Relaxed structures from a DFT study of interstitial H near the interface of amorphous HfO2 on amorphous In2O3

They can include metastable forms and reference structures, such as a clean host or a free molecule. Learned potentials proposed many of the starting structures, and made any amorphous part.

A periodic cell (HHf40In52O158, charge +1), relaxed in r2SCAN:
251
Lattice="11 0 0 0 11 0 0 0 26.2338" pbc="T T T"
O 9.54 7.147 0.247
Hf 7.731 8.172 0.175
O 5.919 9.451 0.185
H 3.186 9.288 0.299
O 0.041 4.593 0.417
Hf 5.674 5.42 0.362
O 1.088 0.844 0.542
In 1.899 5.709 0.555
O 4.029 6.457 0.613
In 9.785 0.21 0.672
O 7.726 0.894 0.75
O 2.749 3.683 1.016
O 3.114 9.54 1.269
In 5.734 0.275 1.393
In 0.77 2.942 1.451
O 3.788 1.243 1.582
O 8.704 9.357 1.64
O 6.621 7.165 1.704
In 4.667 8.184 1.714
O 9.911 1.974 1.896
In 10.776 8.267 1.85
In 7.909 2.855 2.078
O 5.657 4.519 2.138
O 1.564 7.199 2.091
In 2.145 0.118 2.415
O 6.109 1.901 2.68
In 4.211 3.008 2.73
O 1.015 4.717 2.933
O 8.27 4.709 3.048
O 0.283 10.111 2.988
O 5.619 9.877 3.08
O 1.386 1.915 3.278
In 7.594 9.087 3.346
In 6.493 5.885 3.538
In 10.16 5.327 3.642
O 4.383 7.261 3.593
O 10.034 7.463 3.73
In 2.381 6.362 3.811
In 10.295 1.435 3.924
O 8.254 1.992 4.113
O 3.514 4.428 4.193
O 2.714 10.497 4.459
In 6.367 0.917 4.619
O 7.214 7.527 4.554
O 4.376 1.936 4.671
In 1.579 3.559 4.686
O 10.443 3.389 4.783
In 4.251 8.961 4.907
O 7.898 10.414 4.906
In 0.808 9.531 4.991
O 2.259 7.997 5.274
O 6.44 4.945 5.471
In 8.316 3.546 5.561
O 1.293 5.545 5.589
O 10.726 0.409 5.654
O 9.266 5.45 5.692
In 8.991 7.468 5.716
In 4.805 3.658 5.849
In 3.215 0.8 6.126
O 5.122 10.614 6.125
O 6.707 2.335 6.257
O 1.846 2.487 6.436
O 10.389 8.865 6.457
In 9 10.512 6.648
O 4.616 7.863 6.707
In 2.636 6.684 7.013
In 10.778 4.893 7.058
In 6.025 6.286 7.195
O 7.59 7.858 7.225
O 4.188 5.139 7.256
O 9.636 3.054 7.42
In 0.342 1.533 7.527
O 4.21 2.271 7.48
O 1.894 10.838 7.592
In 6.01 1.323 7.912
In 5.756 9.272 7.917
O 7.417 10.724 8.064
O 1.592 4.982 8.153
O 10.103 6.46 8.294
O 10.129 0.06 8.379
In 2.981 3.559 8.565
O 7.298 5.095 8.604
O 1.713 7.66 8.588
In 0.378 9.225 8.576
O 4.715 10.89 9.003
In 8.287 7.12 9.116
O 5.955 7.57 9.143
In 8.694 3.441 9.335
O 1.511 2.115 9.358
In 2.667 0.292 9.587
O 6.631 2.335 9.632
In 0.722 6.038 9.729
O 9.572 8.827 9.701
O 10.462 4.322 9.919
In 8.635 10.767 9.992
O 4.053 4.145 10.204
In 6.043 4.449 10.199
O 1.347 9.946 10.433
O 9.338 1.768 10.626
O 6.693 9.958 10.823
In 5.587 0.752 10.877
In 0.353 2.868 11.076
O 7.932 7.265 11.206
In 5.693 7.958 11.191
O 3.607 1.075 11.323
O 7.853 4.237 11.288
O 3.576 7.407 11.268
O 1.663 4.718 11.516
O 0.463 7.135 11.459
O 5.743 5.853 11.763
In 9.692 8.253 11.825
In 2 8.584 11.869
In 3.651 5.397 11.963
O 9.038 10.274 12.063
In 8.277 2.558 12.415
O 6.727 1.162 12.512
O 0.973 1.599 12.741
O 10.227 3.675 12.848
In 7.692 5.813 12.764
In 3.055 2.203 12.999
In 0.235 5.501 12.963
O 4.426 3.694 13.128
O 5.826 8.672 13.195
In 7.205 10.236 13.235
In 10.491 0 13.325
O 0.208 9.052 13.295
O 9.508 6.782 13.424
O 3.117 9.084 13.555
O 9.268 1.576 14.012
O 7.2 3.521 14.14
O 1.565 3.99 14.236
O 3.985 6.095 14.172
O 3.649 1.024 14.594
Hf 0.121 2.677 14.598
O 6.723 6.043 14.59
O 0.791 6.483 14.742
Hf 4.519 8.113 14.722
O 8.733 9.31 14.679
Hf 5.386 4.349 14.799
In 2.239 10.45 14.822
O 6.888 0.381 15.147
O 0.499 0.571 15.137
Hf 10.443 8.049 15.126
Hf 2.426 5.54 15.524
Hf 7.929 2.241 15.595
O 9.677 3.673 15.632
O 1.193 8.866 15.73
O 3.58 3.881 15.933
O 6.168 8.457 15.851
O 3.854 9.782 16.087
Hf 4.919 0.653 16.184
O 5.892 2.641 16.239
O 9.233 6.574 16.279
O 3.339 7.215 16.338
Hf 7.144 6.866 16.443
Hf 8.071 10.109 16.478
O 9.124 0.87 16.586
O 0.879 2.477 16.605
O 5.685 5.391 16.708
O 10.045 9.43 16.896
Hf 9.392 4.771 17.273
Hf 0.075 0.786 17.389
O 1.73 5.091 17.371
Hf 2.274 8.561 17.383
O 8.029 3.27 17.453
O 6.236 10.749 17.473
O 3.652 1.205 17.619
Hf 2.563 3.154 17.637
O 7.836 8.405 17.767
O 1.523 10.454 17.873
Hf 6.232 4.018 17.992
O 0.653 7.523 18.12
O 7.641 5.648 18.243
O 4.394 3.46 18.56
O 10.596 4.49 18.787
Hf 9.897 8.642 18.781
O 8.463 10.422 18.817
O 10.07 1.593 19.035
O 1.486 1.706 18.956
Hf 6.558 9.715 19.116
O 3.16 9.082 19.217
Hf 1.204 5.858 19.349
Hf 2.911 0.192 19.355
O 5.821 7.882 19.384
O 2.12 3.926 19.635
O 3.147 6.295 19.574
O 9.053 7.214 19.903
O 4.961 10.794 19.898
Hf 0.228 2.966 20.117
O 6.125 4.5 20.079
Hf 7.134 6.434 20.198
O 10.498 9.924 20.21
Hf 8.938 0.631 20.416
Hf 4.084 3.729 20.517
Hf 4.013 7.7 20.52
O 7.207 1.837 20.593
O 0.514 7.432 20.632
O 3.629 1.754 20.822
O 7.179 10.278 21.061
O 0.277 4.936 21.188
O 1.915 10.796 21.21
O 9.566 2.53 21.338
O 8.409 5.163 21.289
Hf 5.639 0.811 21.525
O 5.467 6.663 21.506
Hf 0.823 9.123 21.669
Hf 7.428 3.529 21.835
Hf 9.896 6.544 21.815
O 1.06 2.501 21.995
O 3.183 4.778 21.975
O 7.776 7.623 21.991
O 5.364 2.891 22.141
O 2.78 8.12 22.059
O 9.35 0.144 22.365
O 9.992 8.53 22.589
Hf 2.54 1.159 22.73
O 4.272 10.952 22.717
Hf 8.053 9.577 22.864
Hf 1.318 4.483 23.02
O 6.446 4.821 23.216
O 0.666 6.495 23.196
Hf 10.196 1.857 23.262
Hf 6.464 6.844 23.37
O 6.794 0.354 23.53
O 8.215 2.792 23.513
Hf 4.419 4.475 23.613
O 6.145 8.876 23.625
O 0.842 0.647 23.804
O 2.978 2.895 23.792
O 1.076 9.067 23.766
O 9.227 6.279 23.886
O 10.755 3.69 24.015
O 4.53 6.527 23.952
Hf 2.598 7.375 24.02
O 2.516 5.277 24.519
Hf 5.039 10.346 24.539
Hf 10.477 7.846 24.658
O 3.171 0.537 24.825
O 8.607 9.024 24.778
O 9.386 1.135 25.03
O 3.371 9.063 24.986
Hf 7.453 1.783 25.112
Hf 1.554 10.396 25.26
In 9.428 4.791 25.378
O 6.891 6.581 25.422
O 4.99 3.905 25.492
O 5.506 1.134 25.606
O 1.244 7.328 25.596
In 3.579 2.29 25.88
O 7.824 3.639 26.207
O 10.913 9.52 26.22

A periodic cell (HHf40In52O158, net moment 1 μB), relaxed in r2SCAN:
251
Lattice="11 0 0 0 11 0 0 0 26.2338" pbc="T T T"
O 9.537 7.135 0.233
Hf 7.722 8.166 0.178
H 3.212 9.274 0.233
O 5.922 9.454 0.155
O 0.046 4.59 0.4
Hf 5.649 5.446 0.36
O 1.077 0.842 0.535
In 1.891 5.711 0.57
O 4.005 6.478 0.597
In 9.793 0.209 0.684
O 7.731 0.878 0.743
O 2.747 3.682 1.007
O 3.08 9.551 1.196
In 5.738 0.279 1.383
In 0.765 2.944 1.45
O 3.787 1.242 1.576
O 8.7 9.343 1.633
O 6.585 7.162 1.673
In 4.635 8.203 1.719
O 9.898 1.985 1.898
In 10.773 8.266 1.852
In 7.904 2.885 2.076
O 5.65 4.526 2.123
O 1.57 7.211 2.089
In 2.14 0.122 2.41
O 6.112 1.908 2.665
In 4.211 3.013 2.726
O 1.011 4.724 2.92
O 8.275 4.769 2.965
O 5.59 9.861 3.036
O 0.274 10.119 2.961
O 1.374 1.921 3.27
In 7.577 9.128 3.346
In 6.491 5.897 3.527
In 10.15 5.334 3.636
O 4.377 7.262 3.591
O 10.067 7.474 3.742
In 2.374 6.372 3.817
In 10.275 1.462 3.934
O 8.239 2.06 4.121
O 3.513 4.435 4.187
O 2.703 10.504 4.447
O 7.221 7.545 4.528
In 6.365 0.96 4.63
O 4.378 1.945 4.668
In 1.583 3.563 4.677
O 10.446 3.412 4.795
In 4.236 8.965 4.91
O 7.893 10.463 4.89
In 0.788 9.534 4.973
O 2.249 8.009 5.276
O 6.436 4.954 5.461
In 8.309 3.563 5.614
O 1.303 5.55 5.588
O 10.715 0.421 5.651
O 9.253 5.467 5.68
In 8.988 7.487 5.706
In 4.796 3.669 5.853
In 3.209 0.8 6.126
O 5.112 10.615 6.125
O 6.698 2.351 6.284
O 1.846 2.491 6.429
O 10.383 8.881 6.464
O 4.605 7.862 6.71
In 8.989 10.524 6.652
In 10.783 4.909 7.033
In 2.635 6.697 7.019
In 6.022 6.292 7.194
O 7.579 7.869 7.213
O 4.185 5.143 7.267
O 9.64 3.079 7.438
In 0.34 1.546 7.527
O 4.203 2.273 7.486
O 1.887 10.85 7.609
In 6.003 1.334 7.937
In 5.741 9.282 7.911
O 7.409 10.729 8.081
O 1.582 4.988 8.159
O 10.091 6.457 8.286
O 10.122 0.08 8.385
In 2.981 3.572 8.568
O 7.3 5.104 8.61
O 1.706 7.673 8.596
In 0.385 9.253 8.568
O 4.711 10.897 9.028
In 8.281 7.139 9.108
O 5.961 7.587 9.147
O 1.505 2.133 9.367
In 8.703 3.464 9.351
In 2.665 0.311 9.602
O 6.628 2.346 9.658
In 0.704 6.058 9.717
O 9.576 8.835 9.7
O 10.449 4.358 9.98
In 8.632 10.779 9.993
O 4.053 4.156 10.211
In 6.044 4.457 10.201
O 1.337 9.966 10.451
O 9.344 1.782 10.642
In 5.579 0.77 10.898
O 6.687 9.97 10.867
In 0.359 2.875 11.083
O 7.935 7.279 11.207
In 5.692 7.971 11.192
O 7.848 4.246 11.31
O 3.581 7.414 11.272
O 3.598 1.089 11.35
O 1.673 4.709 11.543
O 0.472 7.137 11.465
O 5.744 5.866 11.766
In 9.7 8.258 11.817
In 2.005 8.592 11.861
In 3.656 5.403 11.963
O 9.043 10.277 12.066
In 8.279 2.564 12.425
O 6.727 1.172 12.534
O 0.968 1.599 12.749
In 7.692 5.832 12.76
O 10.23 3.675 12.875
In 3.047 2.226 13.02
In 0.234 5.501 12.956
O 4.442 3.697 13.136
O 5.829 8.661 13.214
In 7.205 10.234 13.226
In 10.51 0.012 13.299
O 0.205 9.055 13.304
O 9.514 6.788 13.425
O 3.116 9.079 13.56
O 9.269 1.568 14.021
O 7.205 3.515 14.161
O 1.584 3.963 14.246
O 3.987 6.092 14.178
O 3.645 1.025 14.605
Hf 0.12 2.67 14.605
O 6.73 6.039 14.594
O 0.79 6.465 14.745
Hf 4.518 8.105 14.724
O 8.717 9.282 14.692
Hf 5.395 4.344 14.803
In 2.237 10.445 14.821
O 0.496 0.561 15.141
Hf 10.443 8.043 15.119
O 6.888 0.371 15.154
Hf 2.429 5.528 15.525
Hf 7.93 2.23 15.602
O 9.681 3.663 15.646
O 1.196 8.854 15.73
O 3.589 3.874 15.942
O 6.153 8.442 15.874
O 3.849 9.776 16.092
Hf 4.92 0.644 16.185
O 5.893 2.629 16.25
O 9.239 6.566 16.283
O 3.339 7.201 16.346
Hf 7.147 6.859 16.444
Hf 8.074 10.1 16.478
O 9.126 0.861 16.592
O 0.884 2.464 16.613
O 5.69 5.385 16.713
O 10.053 9.431 16.898
Hf 9.394 4.764 17.279
Hf 0.077 0.771 17.387
O 1.73 5.079 17.372
Hf 2.277 8.552 17.381
O 8.031 3.26 17.462
O 6.236 10.739 17.477
O 3.657 1.194 17.626
Hf 2.567 3.143 17.638
O 7.846 8.397 17.767
O 1.527 10.444 17.875
Hf 6.234 4.008 17.994
O 0.655 7.513 18.121
O 7.644 5.64 18.245
O 4.398 3.449 18.563
O 10.6 4.479 18.79
Hf 9.902 8.633 18.778
O 8.467 10.413 18.817
O 10.076 1.582 19.034
O 1.492 1.694 18.962
Hf 6.563 9.704 19.115
O 3.163 9.071 19.217
Hf 1.208 5.847 19.35
Hf 2.916 0.181 19.358
O 5.827 7.869 19.379
O 2.125 3.915 19.634
O 3.151 6.287 19.57
O 9.059 7.203 19.898
O 4.965 10.776 19.903
Hf 0.234 2.954 20.118
O 6.13 4.488 20.08
Hf 7.139 6.423 20.198
O 10.503 9.913 20.208
Hf 8.943 0.621 20.415
Hf 4.09 3.712 20.52
Hf 4.018 7.69 20.517
O 7.211 1.825 20.588
O 0.519 7.421 20.631
O 3.635 1.741 20.82
O 7.187 10.267 21.055
O 0.284 4.925 21.186
O 1.917 10.784 21.211
O 9.573 2.517 21.335
O 8.418 5.149 21.281
Hf 5.646 0.797 21.528
O 5.472 6.654 21.502
Hf 0.829 9.111 21.67
Hf 7.436 3.516 21.83
Hf 9.901 6.533 21.813
O 1.067 2.488 21.994
O 3.189 4.766 21.97
O 7.782 7.61 21.983
O 5.371 2.875 22.14
O 2.784 8.106 22.055
O 9.355 0.133 22.363
O 9.997 8.521 22.585
Hf 2.542 1.143 22.738
O 4.271 10.943 22.712
Hf 8.056 9.566 22.86
Hf 1.321 4.471 23.02
O 6.452 4.811 23.202
O 0.667 6.485 23.191
Hf 10.202 1.844 23.266
Hf 6.473 6.834 23.369
O 6.795 0.34 23.516
O 8.217 2.771 23.502
Hf 4.426 4.464 23.612
O 6.143 8.865 23.601
O 0.848 0.637 23.812
O 2.985 2.883 23.789
O 1.083 9.061 23.764
O 9.226 6.272 23.874
O 10.753 3.684 24.006
O 4.54 6.513 23.951
Hf 2.601 7.36 24.017
O 2.52 5.266 24.508
Hf 5.051 10.338 24.534
Hf 10.476 7.844 24.656
O 3.178 0.524 24.828
O 8.597 9.006 24.768
O 9.394 1.123 25.027
O 3.389 9.045 24.959
Hf 7.462 1.778 25.117
Hf 1.564 10.378 25.276
In 9.426 4.798 25.38
O 6.899 6.567 25.411
O 4.99 3.91 25.49
O 5.512 1.138 25.592
O 1.248 7.323 25.589
In 3.583 2.287 25.879
O 7.838 3.618 26.186
O 10.903 9.511 26.205

A periodic cell (HHf40In52O158, net moment 1 μB), relaxed in r2SCAN:
251
Lattice="11 0 0 0 11 0 0 0 26.2338" pbc="T T T"
O 10.916 9.502 0
O 9.548 7.145 0.248
Hf 7.741 8.142 0.191
O 5.874 9.467 0.185
Hf 5.573 5.504 0.328
O 0.05 4.61 0.373
O 1.074 0.845 0.584
In 1.846 5.756 0.614
O 3.921 6.525 0.568
In 9.871 0.246 0.678
O 7.789 0.869 0.747
H 3.488 10.518 0.894
O 2.762 3.674 1.023
O 2.927 9.74 1.097
In 5.83 0.336 1.379
In 0.766 2.959 1.414
O 3.795 1.187 1.572
O 6.503 7.201 1.64
In 4.52 8.286 1.595
O 8.672 9.326 1.654
O 9.9 2.039 1.909
In 10.725 8.317 1.889
In 7.917 2.943 2.054
O 5.609 4.584 2.09
O 1.584 7.355 2.078
In 2.038 0.204 2.511
O 6.112 1.986 2.639
In 4.193 3.051 2.7
O 1.017 4.829 2.884
O 8.265 4.842 2.91
O 5.526 9.937 3.016
O 0.181 10.194 3.02
O 1.352 2.02 3.289
In 7.492 9.188 3.334
In 6.47 5.943 3.479
O 4.303 7.388 3.506
In 10.132 5.367 3.628
In 2.344 6.456 3.806
O 10.093 7.5 3.776
In 10.242 1.521 3.948
O 8.216 2.137 4.123
O 3.504 4.497 4.172
O 7.194 7.582 4.498
O 2.642 10.564 4.486
In 6.339 1.024 4.62
O 4.354 1.993 4.643
In 1.579 3.644 4.675
O 10.44 3.482 4.783
In 4.203 9.027 4.887
O 7.856 10.519 4.877
In 0.741 9.574 5.012
O 2.221 8.067 5.288
O 6.411 5.004 5.429
In 8.275 3.619 5.631
O 1.285 5.61 5.581
O 10.673 0.481 5.669
O 9.22 5.512 5.676
In 8.955 7.532 5.683
In 4.772 3.721 5.834
In 3.184 0.856 6.14
O 5.078 10.664 6.116
O 6.668 2.399 6.285
O 1.817 2.543 6.424
O 10.336 8.925 6.479
O 4.589 7.904 6.681
In 8.951 10.572 6.653
In 10.763 4.955 7.016
In 2.62 6.745 7.016
In 6.003 6.332 7.18
O 7.555 7.904 7.196
O 4.166 5.189 7.257
O 9.62 3.125 7.435
In 0.317 1.589 7.533
O 4.184 2.323 7.472
O 1.859 10.894 7.617
In 5.978 1.378 7.94
In 5.707 9.325 7.899
O 1.561 5.026 8.146
O 7.377 10.766 8.077
O 10.068 6.478 8.29
O 10.092 0.121 8.39
In 2.959 3.612 8.562
O 7.282 5.135 8.601
O 1.68 7.713 8.589
In 0.362 9.298 8.576
O 4.686 10.94 9.027
In 8.259 7.176 9.094
O 5.94 7.628 9.131
O 1.491 2.168 9.366
In 8.697 3.501 9.36
In 2.643 0.347 9.617
O 6.612 2.373 9.662
In 0.685 6.087 9.708
O 9.556 8.866 9.695
O 10.441 4.385 10.002
In 8.609 10.809 9.998
O 4.04 4.185 10.2
In 6.032 4.479 10.194
O 1.321 9.993 10.46
O 9.331 1.81 10.643
In 5.561 0.803 10.909
O 6.665 9.998 10.863
In 0.353 2.891 11.092
O 7.921 7.308 11.194
In 5.673 7.998 11.181
O 7.834 4.264 11.316
O 3.567 7.428 11.258
O 3.581 1.123 11.364
O 1.67 4.723 11.55
O 0.463 7.154 11.457
O 5.733 5.893 11.75
In 9.692 8.274 11.809
In 1.998 8.606 11.86
In 3.651 5.416 11.966
O 9.035 10.29 12.064
In 8.277 2.582 12.436
O 6.728 1.184 12.535
O 0.957 1.598 12.745
In 7.676 5.864 12.746
O 10.23 3.681 12.887
In 0.223 5.511 12.943
In 3.033 2.251 13.053
O 4.461 3.701 13.125
O 5.832 8.663 13.21
In 7.201 10.243 13.225
In 10.513 0.013 13.295
O 0.205 9.055 13.3
O 9.507 6.796 13.412
O 3.121 9.073 13.557
O 9.273 1.566 14.022
O 7.212 3.502 14.179
O 1.613 3.925 14.236
O 3.981 6.087 14.17
O 3.65 1.02 14.612
Hf 0.125 2.661 14.609
O 6.723 6.032 14.584
O 0.787 6.436 14.743
Hf 4.524 8.096 14.723
O 8.721 9.272 14.684
Hf 5.405 4.33 14.803
In 2.245 10.435 14.825
O 0.502 0.55 15.138
Hf 10.445 8.034 15.115
O 6.897 0.358 15.155
Hf 2.435 5.51 15.523
Hf 7.942 2.214 15.613
O 9.693 3.649 15.657
O 1.206 8.831 15.722
O 3.602 3.862 15.939
O 6.163 8.426 15.87
O 3.861 9.759 16.087
Hf 4.931 0.627 16.189
O 5.905 2.61 16.26
O 9.246 6.546 16.278
O 3.347 7.182 16.344
Hf 7.156 6.841 16.441
Hf 8.083 10.081 16.475
O 9.14 0.838 16.591
O 0.898 2.448 16.614
O 5.705 5.367 16.71
O 10.06 9.395 16.886
Hf 9.407 4.749 17.292
Hf 0.093 0.757 17.388
O 1.743 5.059 17.374
Hf 2.281 8.53 17.381
O 8.048 3.24 17.473
O 6.25 10.719 17.481
O 3.674 1.174 17.633
Hf 2.582 3.123 17.642
O 7.854 8.375 17.763
O 1.54 10.424 17.869
Hf 6.248 3.99 17.995
O 0.669 7.489 18.132
O 7.656 5.621 18.244
O 4.411 3.439 18.559
O 10.617 4.45 18.799
Hf 9.91 8.607 18.772
O 8.489 10.384 18.813
O 10.092 1.556 19.034
O 1.508 1.668 18.962
Hf 6.582 9.672 19.114
O 3.171 9.038 19.215
Hf 2.933 0.153 19.365
Hf 1.226 5.818 19.358
O 5.85 7.834 19.378
O 2.143 3.887 19.639
O 3.172 6.251 19.574
O 9.083 7.168 19.89
O 4.978 10.723 19.911
Hf 0.255 2.921 20.128
O 6.151 4.458 20.082
Hf 7.158 6.39 20.204
O 10.523 9.874 20.208
Hf 8.964 0.588 20.417
Hf 4.107 3.674 20.521
Hf 4.043 7.658 20.511
O 7.232 1.789 20.588
O 0.54 7.379 20.651
O 3.671 1.705 20.8
O 7.209 10.232 21.051
O 0.307 4.886 21.196
O 1.941 10.749 21.216
O 9.607 2.469 21.343
O 8.445 5.113 21.279
Hf 5.655 0.769 21.525
O 5.493 6.627 21.516
Hf 0.852 9.08 21.676
Hf 7.47 3.474 21.829
Hf 9.921 6.502 21.815
O 1.099 2.439 22.008
O 3.21 4.718 21.984
O 7.811 7.575 21.973
O 2.799 8.048 22.043
O 5.397 2.844 22.142
O 9.383 0.09 22.362
O 10.021 8.489 22.599
O 4.285 10.938 22.728
Hf 2.531 1.078 22.791
Hf 8.073 9.534 22.858
Hf 1.34 4.435 23.032
O 6.491 4.763 23.208
O 0.653 6.433 23.226
Hf 10.261 1.767 23.278
Hf 6.525 6.784 23.375
O 6.821 0.301 23.504
O 8.255 2.737 23.498
Hf 4.463 4.405 23.611
O 6.181 8.816 23.613
O 3.022 2.822 23.81
O 1.119 9.018 23.765
O 0.888 0.564 23.861
O 9.207 6.254 23.876
O 10.778 3.627 24.012
O 4.597 6.439 23.992
Hf 2.649 7.307 24.003
O 2.534 5.227 24.509
Hf 5.072 10.293 24.526
Hf 10.486 7.825 24.658
O 3.481 8.972 24.842
O 8.611 8.984 24.773
O 3.199 0.451 24.905
O 9.419 1.082 25.02
Hf 7.495 1.744 25.099
In 9.429 4.74 25.328
O 6.922 6.539 25.425
Hf 1.701 10.159 25.369
O 4.995 3.899 25.51
O 5.544 1.132 25.585
O 1.298 7.373 25.588
In 3.593 2.263 25.882
O 7.882 3.567 26.163

A periodic cell (HHf40In52O158, charge -1), relaxed in r2SCAN:
251
Lattice="11 0 0 0 11 0 0 0 26.2338" pbc="T T T"
O 9.572 7.151 0.243
Hf 7.684 8.152 0.229
O 10.947 4.559 0.43
Hf 5.644 5.497 0.381
O 0.928 0.914 0.516
In 1.813 5.572 0.475
O 3.886 6.37 0.478
In 9.738 0.261 0.638
O 7.681 0.944 0.748
O 2.686 3.609 1.005
O 2.005 9.564 1.118
In 5.712 0.195 1.408
In 0.691 2.89 1.432
In 3.573 8.157 1.43
O 3.728 1.16 1.571
O 6.651 7.036 1.599
O 8.719 9.389 1.622
In 10.893 8.384 1.766
H 4.451 9.583 1.819
O 9.838 1.994 1.937
In 7.842 2.864 2.041
O 5.544 4.566 2.141
O 1.702 7.153 2.069
In 2.047 0.16 2.44
O 6.034 1.95 2.597
In 4.169 2.986 2.701
O 0.96 4.736 2.924
O 0.121 10.223 3.125
O 8.163 4.671 3.175
O 1.322 1.933 3.297
In 7.695 9.219 3.372
O 5.833 10.204 3.401
In 6.303 6.042 3.479
O 4.324 7.289 3.486
In 10.095 5.367 3.557
O 10.118 7.494 3.652
In 2.381 6.314 3.86
In 10.216 1.364 3.952
O 8.188 1.964 4.065
O 3.453 4.402 4.188
O 7.237 7.601 4.478
O 2.732 10.507 4.465
In 6.367 0.93 4.597
O 4.366 1.952 4.673
In 1.5 3.549 4.676
O 10.365 3.387 4.783
In 4.327 8.999 4.789
In 0.824 9.561 5.032
O 8.075 10.445 4.986
In 8.206 3.677 5.332
O 2.265 8.01 5.257
O 6.348 5.055 5.419
O 1.288 5.548 5.601
In 8.998 7.541 5.65
O 10.788 0.465 5.736
O 9.253 5.518 5.65
In 4.774 3.693 5.826
In 3.229 0.825 6.137
O 6.703 2.439 6.221
O 5.147 10.69 6.21
O 1.873 2.531 6.448
O 10.43 8.864 6.498
O 4.642 7.918 6.631
In 9.075 10.54 6.734
In 10.746 4.907 7.003
In 2.628 6.725 6.997
In 6.02 6.337 7.171
O 7.606 7.888 7.192
O 4.168 5.191 7.252
O 4.23 2.32 7.491
O 9.72 3.083 7.509
In 0.364 1.595 7.56
O 1.932 10.877 7.636
In 6.042 1.372 7.872
In 5.755 9.333 7.875
O 7.45 10.773 8.111
O 1.555 4.993 8.154
O 10.086 6.43 8.301
O 10.186 0.095 8.453
In 2.985 3.61 8.547
O 7.295 5.149 8.605
O 1.722 7.679 8.593
In 0.432 9.278 8.603
O 4.747 10.95 9.038
In 8.29 7.162 9.086
O 5.952 7.646 9.114
O 1.533 2.162 9.391
In 8.731 3.5 9.355
In 2.704 0.349 9.62
O 6.655 2.376 9.615
In 0.701 6.06 9.709
O 9.599 8.845 9.697
In 8.652 10.801 10.015
O 10.435 4.404 10.096
O 4.06 4.188 10.192
In 6.051 4.469 10.182
O 1.391 9.981 10.459
O 9.356 1.805 10.652
In 5.61 0.814 10.875
O 6.702 9.994 10.875
In 0.373 2.875 11.105
O 7.939 7.301 11.184
In 5.697 8.002 11.171
O 7.838 4.256 11.313
O 3.591 7.432 11.265
O 3.631 1.131 11.362
O 0.491 7.146 11.453
O 1.702 4.707 11.566
O 5.752 5.895 11.734
In 9.712 8.261 11.811
In 2.017 8.598 11.88
In 3.675 5.419 11.966
O 9.062 10.281 12.066
In 8.303 2.589 12.44
O 6.754 1.193 12.516
In 7.684 5.861 12.745
O 0.975 1.589 12.758
O 10.243 3.676 12.902
In 0.238 5.503 12.942
In 3.049 2.254 13.043
O 4.473 3.707 13.126
O 5.846 8.666 13.2
In 7.211 10.251 13.22
O 0.226 9.046 13.295
In 10.501 10.991 13.349
O 9.516 6.79 13.406
O 3.14 9.094 13.563
O 9.281 1.569 14.029
O 7.222 3.509 14.176
O 1.614 3.938 14.245
O 3.994 6.099 14.167
O 3.659 1.034 14.609
Hf 0.136 2.665 14.619
O 6.73 6.04 14.583
O 0.797 6.448 14.737
Hf 4.537 8.11 14.724
O 8.759 9.31 14.67
Hf 5.413 4.339 14.81
In 2.26 10.451 14.839
O 6.905 0.367 15.146
Hf 10.459 8.04 15.13
O 0.513 0.558 15.153
Hf 2.445 5.524 15.526
Hf 7.946 2.223 15.618
O 9.694 3.652 15.66
O 1.217 8.844 15.721
O 6.188 8.449 15.849
O 3.609 3.877 15.938
O 3.878 9.774 16.088
Hf 4.934 0.647 16.198
O 5.908 2.624 16.255
O 9.243 6.554 16.265
O 3.356 7.203 16.338
Hf 7.162 6.856 16.448
Hf 8.091 10.09 16.48
O 9.147 0.85 16.594
O 0.901 2.464 16.616
O 5.707 5.381 16.71
O 10.06 9.391 16.887
Hf 9.4 4.76 17.291
Hf 0.096 0.781 17.412
O 1.749 5.078 17.369
Hf 2.285 8.541 17.392
O 8.043 3.25 17.476
O 6.261 10.75 17.478
O 3.669 1.193 17.63
Hf 2.58 3.144 17.654
O 7.85 8.391 17.755
O 1.538 10.44 17.866
Hf 6.247 4.007 18.006
O 0.669 7.504 18.117
O 7.658 5.636 18.24
O 4.408 3.459 18.562
O 10.617 4.471 18.783
Hf 9.924 8.636 18.797
O 8.494 10.398 18.807
O 10.082 1.585 19.04
O 1.501 1.69 18.96
Hf 6.575 9.697 19.117
O 3.17 9.068 19.208
Hf 2.931 0.173 19.383
Hf 1.219 5.845 19.362
O 5.839 7.864 19.358
O 2.138 3.913 19.634
O 3.151 6.305 19.567
O 9.073 7.202 19.884
O 4.968 10.737 19.918
Hf 0.243 2.946 20.136
O 6.143 4.476 20.078
Hf 7.149 6.417 20.21
O 10.524 9.913 20.219
Hf 8.938 0.618 20.423
Hf 4.104 3.684 20.536
Hf 4.035 7.696 20.524
O 7.209 1.817 20.592
O 0.533 7.421 20.633
O 3.663 1.723 20.791
O 7.202 10.264 21.03
O 0.291 4.917 21.177
O 1.93 10.769 21.211
O 9.581 2.501 21.35
O 8.443 5.133 21.253
O 5.479 6.648 21.474
Hf 5.636 0.781 21.559
Hf 0.856 9.098 21.707
Hf 7.448 3.511 21.83
Hf 9.907 6.532 21.819
O 1.09 2.483 21.988
O 3.195 4.73 21.98
O 7.801 7.586 21.964
O 2.801 8.091 22.064
O 5.379 2.861 22.153
O 9.334 0.126 22.361
O 10.021 8.525 22.588
O 4.25 10.963 22.736
Hf 2.488 1.092 22.811
Hf 8.037 9.564 22.858
Hf 1.322 4.455 23.012
O 6.446 4.827 23.159
O 0.674 6.467 23.19
Hf 10.202 1.806 23.295
Hf 6.468 6.856 23.37
O 6.787 0.348 23.497
O 8.199 2.817 23.528
O 6.066 8.879 23.458
Hf 4.448 4.434 23.627
O 0.802 0.613 23.818
O 3.001 2.843 23.809
O 9.229 6.24 23.847
O 1.155 9.029 23.801
O 4.529 6.482 23.916
O 10.767 3.66 24.016
Hf 2.614 7.347 24.042
O 2.496 5.235 24.518
Hf 5.032 10.276 24.564
Hf 10.444 7.851 24.661
O 8.504 8.848 24.68
O 3.122 0.445 24.862
O 9.304 1.119 24.999
Hf 7.382 1.788 25.104
O 3.476 8.935 25.074
In 9.377 4.767 25.328
O 6.874 6.574 25.366
O 4.999 3.907 25.503
Hf 1.612 10.229 25.455
O 5.454 1.138 25.587
O 1.238 7.319 25.631
In 3.578 2.242 25.871
O 10.7 9.545 26.045
O 7.795 3.654 26.2
O 6.183 9.589 26.211
